Relaxed structures from a DFT study of these cases:
- tetrakis(dimethylamido)hafnium adsorbed on a full inhibitor layer of 1-hexyne (bound by BuCCH → C6H9* + ½ H2; 6.3 per nm²) on bare Ru(0001)
- the reaction Hf(NMe2)4 → C8H23HfN4* + H* (by C-H scission; Hf(NMe2)4 = tetrakis(dimethylamido)hafnium) at a full inhibitor layer of 1-hexyne (bound by BuCCH → C6H9* + ½ H2; 6.3 per nm²) on bare Ru(0001)
- the reaction Hf(NMe2)4 → Hf(NMe2)3* + NMe2* (Hf(NMe2)4 = tetrakis(dimethylamido)hafnium) at a full inhibitor layer of 1-hexyne (bound by BuCCH → C6H9* + ½ H2; 6.3 per nm²) on bare Ru(0001)
- tetrakis(dimethylamido)hafnium adsorbed on a full inhibitor layer of 1-hexyne (bound by BuCCH → C6H9* + ½ H2; 6.3 per nm²), less one molecule per cell, on bare Ru(0001)
- the reaction Hf(NMe2)4 → C8H23HfN4* + H* (by C-H scission; Hf(NMe2)4 = tetrakis(dimethylamido)hafnium) at a full inhibitor layer of 1-hexyne (bound by BuCCH → C6H9* + ½ H2; 6.3 per nm²), less one molecule per cell, on bare Ru(0001)
- the reaction Hf(NMe2)4 → Hf(NMe2)3* + NMe2* (Hf(NMe2)4 = tetrakis(dimethylamido)hafnium) at a full inhibitor layer of 1-hexyne (bound by BuCCH → C6H9* + ½ H2; 6.3 per nm²), less one molecule per cell, on bare Ru(0001)

They can include metastable forms and reference structures, such as a clean host or a free molecule. Learned potentials proposed many of the starting structures, and made any amorphous part.

A slab (C62H105HfN4Ru100), relaxed in r2SCAN+rVV10 with the first 50 atoms held:
272
Lattice="13.485 0 0 -6.7425 11.6784 0 0 0 32.5" pbc="T T F"
Ru 0 1.557 6
Ru 2.697 1.557 6
Ru 5.394 1.557 6
Ru 8.091 1.557 6
Ru 10.788 1.557 6
Ru -1.349 3.893 6
Ru 1.348 3.893 6
Ru 4.045 3.893 6
Ru 6.742 3.893 6
Ru 9.439 3.893 6
Ru -2.697 6.229 6
Ru 0 6.229 6
Ru 2.697 6.229 6
Ru 5.394 6.229 6
Ru 8.091 6.229 6
Ru -4.046 8.564 6
Ru -1.349 8.564 6
Ru 1.348 8.564 6
Ru 4.045 8.564 6
Ru 6.742 8.564 6
Ru -5.394 10.9 6
Ru -2.697 10.9 6
Ru 0 10.9 6
Ru 2.697 10.9 6
Ru 5.394 10.9 6
Ru 1.348 0.779 8.126
Ru 4.045 0.779 8.126
Ru 6.742 0.779 8.126
Ru 9.439 0.779 8.126
Ru 12.136 0.779 8.126
Ru 0 3.114 8.126
Ru 2.697 3.114 8.126
Ru 5.394 3.114 8.126
Ru 8.091 3.114 8.126
Ru 10.788 3.114 8.126
Ru -1.349 5.45 8.126
Ru 1.348 5.45 8.126
Ru 4.045 5.45 8.126
Ru 6.742 5.45 8.126
Ru 9.439 5.45 8.126
Ru -2.697 7.786 8.126
Ru 0 7.786 8.126
Ru 2.697 7.786 8.126
Ru 5.394 7.786 8.126
Ru 8.091 7.786 8.126
Ru -4.046 10.121 8.126
Ru -1.349 10.121 8.126
Ru 1.348 10.121 8.126
Ru 4.045 10.121 8.126
Ru 6.742 10.121 8.126
Ru 2.7 1.566 10.224
Ru 5.402 1.55 10.226
Ru 8.082 1.552 10.227
Ru -1.34 3.9 10.221
Ru 1.354 3.888 10.231
Ru 4.043 3.904 10.225
Ru 9.438 3.905 10.221
Ru -2.685 6.228 10.228
Ru 2.699 6.228 10.22
Ru 5.402 6.228 10.223
Ru 8.08 6.227 10.22
Ru -4.043 8.575 10.223
Ru -1.339 8.559 10.226
Ru 1.337 8.566 10.226
Ru 4.054 8.571 10.206
Ru -5.403 10.9 10.23
Ru -2.699 10.906 10.224
Ru 2.697 10.906 10.229
Ru 5.403 10.9 10.201
Ru -0.002 1.561 10.26
Ru 10.797 1.556 10.252
Ru 6.746 3.932 10.273
Ru -0.001 6.249 10.283
Ru 6.747 8.601 10.272
Ru 0.006 10.926 10.285
Ru 4.054 0.726 12.324
Ru 9.405 0.716 12.337
Ru 0.088 3.068 12.346
Ru 2.654 3.112 12.282
Ru 5.362 3.137 12.332
Ru 8.13 3.111 12.342
Ru 10.75 3.07 12.311
Ru 1.419 5.415 12.291
Ru 4.038 5.377 12.33
Ru 9.404 5.413 12.311
Ru -2.683 7.72 12.316
Ru 2.7 7.738 12.294
Ru 5.358 7.801 12.34
Ru 8.124 7.785 12.333
Ru -4.073 10.069 12.341
Ru -1.387 10.118 12.349
Ru 4.078 10.087 12.3
Ru 1.393 0.822 12.352
Ru 12.117 0.899 12.448
Ru -1.371 5.42 12.382
Ru 1.389 10.088 12.38
Ru 6.733 0.67 12.592
Ru 6.764 5.354 12.606
Ru -0.003 7.661 12.559
Ru 6.74 10.03 12.598
C -1.337 3.898 13.613
C 5.244 1.816 13.694
C 8.24 1.781 13.732
C 5.216 6.472 13.711
C 1.508 8.687 13.749
C -1.512 8.783 13.716
C 5.232 11.127 13.693
C 8.256 6.483 13.753
C -5.211 11.196 13.76
C -1.308 2.571 14.007
C 8.26 0.497 14.146
C 5.185 5.193 14.136
C 1.573 7.371 14.068
C -1.536 7.493 14.117
C 5.137 0.554 14.151
C 8.36 5.22 14.185
C -5.213 9.913 14.16
C 5.127 9.878 14.162
H 2.732 5.966 15.113
H 1.03 5.639 15.175
C 1.762 6.457 15.237
H 9.615 3.965 15.296
H -4.391 8.372 15.338
H 12.772 1.113 15.438
C 12.177 2.029 15.411
C 8.654 4.477 15.444
H 3.78 8.854 15.376
C -5.178 9.126 15.424
C 4.882 0.021 15.515
H 4.11 4.025 15.526
C 5.074 4.548 15.474
H -2.492 6.163 15.452
C -1.642 6.851 15.456
H 7.384 8.542 15.485
C 4.803 9.242 15.468
H -2.248 10.679 15.455
H 0.794 10.713 15.492
H 2.513 10.928 15.532
C 1.572 11.483 15.464
H 11.146 1.72 15.636
H 7.932 3.664 15.563
H 5.831 3.761 15.562
H -0.77 6.215 15.63
H 5.421 8.355 15.627
H 2.903 0.779 15.917
H 4.163 1.982 16.026
H -0.916 11.639 16.062
C 3.923 0.946 16.278
H 0.249 3.211 16.313
H 7.351 1.471 16.435
H -1.346 3.942 16.418
H 6.043 6.209 16.432
H 4.341 11.112 16.447
C -0.812 2.987 16.488
H -2.712 8.428 16.469
H -0.981 8.634 16.464
C 8.174 0.772 16.638
C 5.196 5.543 16.625
H 4.319 6.197 16.643
H 9.327 6.203 16.573
C 1.704 7.114 16.614
C -1.77 7.881 16.578
H 9.078 1.391 16.706
C 8.716 5.309 16.726
H 0.81 7.738 16.7
H 2.555 7.791 16.715
C -4.995 9.94 16.7
C 4.893 10.191 16.664
H -5.611 10.845 16.661
H -3.962 10.286 16.768
H 5.931 10.499 16.812
H 7.722 5.672 16.988
H 0.87 5.418 17.634
H 2.612 5.44 17.618
H 10.343 4.299 17.699
C 1.733 6.084 17.736
C 3.993 0.792 17.793
H 8.807 3.481 17.844
H 7.116 8.744 17.838
H 3.285 9.338 17.793
H -0.496 1.407 17.912
C -1.002 2.379 17.874
H 6.27 4.232 17.945
C 9.275 4.471 17.873
C 8.141 9.12 17.937
C 4.347 9.56 17.938
H 0.241 11.185 17.904
C 7.923 0.072 17.966
H 11.416 2.162 18.019
C 5.366 4.854 17.972
H -0.789 6.644 18.027
C -1.697 7.248 17.956
H -4.705 8.229 17.973
H 1.888 1.148 18.14
H 4.958 1.173 18.149
H 4.534 4.157 18.135
H -2.526 6.548 18.074
H 4.834 8.592 18.108
H 1.965 11.008 18.146
H -2.771 11.41 18.071
H 2.88 2.599 18.226
C 2.854 1.534 18.477
H 7.102 1.822 18.94
H 0.571 3.444 18.92
C -0.503 3.264 19.008
H -1.004 4.237 18.998
H 6.253 6.562 18.971
H -2.639 8.87 19.035
H -0.881 8.973 18.987
H 4.03 11.415 19.017
C 7.858 1.052 19.127
C 5.444 5.842 19.128
C 1.743 6.717 19.122
C -1.722 8.278 19.074
H 4.514 6.405 19.218
H 2.593 7.395 19.237
C -5.208 9.912 19.229
C 4.51 10.443 19.166
H -5.84 10.802 19.209
H 8.815 1.566 19.26
C 9.059 5.075 19.255
H 9.434 6.1 19.318
H 0.841 7.306 19.297
H -4.183 10.258 19.373
H 5.562 10.629 19.383
H 7.998 5.105 19.504
H 2.892 1.444 19.564
H 1.808 5.962 19.909
H -0.684 2.806 19.983
H 9.565 4.489 20.027
H 7.607 0.566 20.073
H 5.623 5.339 20.08
H -1.668 7.81 20.06
H 7.999 9.318 20.103
H 4.063 9.984 20.051
H 1.364 9.949 20.44
H 4.925 2.848 20.475
H 7.35 3.224 20.821
H -1.937 11.278 20.923
H 9.622 0.07 21.448
H -0.038 9.436 21.396
H -2.737 9.782 21.423
C 0.994 9.786 21.467
H -3.617 11.322 21.473
C 4.839 2.749 21.57
C -2.639 10.851 21.658
H 3.987 2.098 21.783
C 7.182 3.078 21.898
H 1.595 8.967 21.893
H 4.601 3.748 21.966
N 6.048 2.218 22.157
H 8.103 2.656 22.315
H 7.047 4.075 22.346
N 1.076 10.983 22.272
C 2.443 11.44 22.411
H 3.091 10.653 22.827
N -2.177 11.074 23.013
Hf 6.304 0.421 23.089
H 9.243 0.618 23.092
H -3.199 9.44 23.879
H -4.079 10.975 23.925
C -3.077 10.527 24
N 6.834 0.823 25.008
H -2.697 10.717 25.004
H 6.285 2.843 25.08
H 0.81 10.54 25.255
C 6.741 2.082 25.715
C 0.722 11.475 25.816
H 7.733 2.447 26.026
H 8.477 0.091 26.131
H 6.132 1.991 26.627
H 0.146 11.265 26.729
